Relaxed crystal structures

Ba(N3)2 (C2/m), relaxed in r2SCAN:
{"group": "C2/m", "cell": {"a": 6.643, "b": 6.769, "c": 5.561, "beta": 96.41}, "sites": [["Ba", "2a", 0, 0, 0], ["N", "4f", 0.25, 0.25, 0.5], ["N", "8j", 0.2801, 0.2516, 0.2961]]}

KN3 (P2/m), relaxed in r2SCAN:
{"group": "P2/m", "cell": {"a": 3.536, "b": 3.564, "c": 5.408, "beta": 94.99}, "sites": [["K", "1a", 0, 0, 0], ["N", "1h", 0.5, 0.5, 0.5], ["N", "2n", 0.5474, 0.5, 0.2876]]}

Ca(N3)Cl (P21/m), relaxed in r2SCAN:
{"group": "P2_1/m", "cell": {"a": 5.275, "b": 3.936, "c": 7.441, "beta": 100.07}, "sites": [["Ca", "2e", 0.1833, 0.25, 0.2685], ["N", "2e", 0.1231, 0.25, 0.8768], ["N", "2e", 0.3415, 0.25, 0.8615], ["N", "2e", 0.5579, 0.25, 0.8479], ["Cl", "2e", 0.7412, 0.25, 0.4541]]}

Ca2BN2Cl (R-3m), relaxed in r2SCAN:
{"group": "R-3m", "cell": {"a": 3.816, "c": 25.032}, "sites": [["Cl", "3a", 0, 0, 0], ["B", "3b", 0, 0, 0.5], ["Ca", "6c", 0, 0, 0.2524], ["N", "6c", 0, 0, 0.4465]]}

KN3 (C2/m), relaxed in r2SCAN:
{"group": "C2/m", "cell": {"a": 5.018, "b": 5.004, "c": 5.365, "beta": 97.3}, "sites": [["K", "2a", 0, 0, 0], ["N", "2d", 0, 0.5, 0.5], ["N", "4i", 0.9501, 0.5, 0.7082]]}

KN3 (C2/m), relaxed in r2SCAN:
{"group": "C2/m", "cell": {"a": 7.242, "b": 4.158, "c": 6.007, "beta": 116.01}, "sites": [["K", "2a", 0, 0, 0], ["N", "2d", 0, 0.5, 0.5], ["N", "4i", 0.0625, 0.5, 0.7166]]}

Ca(N3)2 (C2/m), relaxed in r2SCAN:
{"group": "C2/m", "cell": {"a": 10.977, "b": 3.804, "c": 5.12, "beta": 87.09}, "sites": [["Ca", "2a", 0, 0, 0], ["N", "4i", 0.095, 0.5, 0.2179], ["N", "4i", 0.2022, 0.5, 0.2358], ["N", "4i", 0.3067, 0.5, 0.256]]}
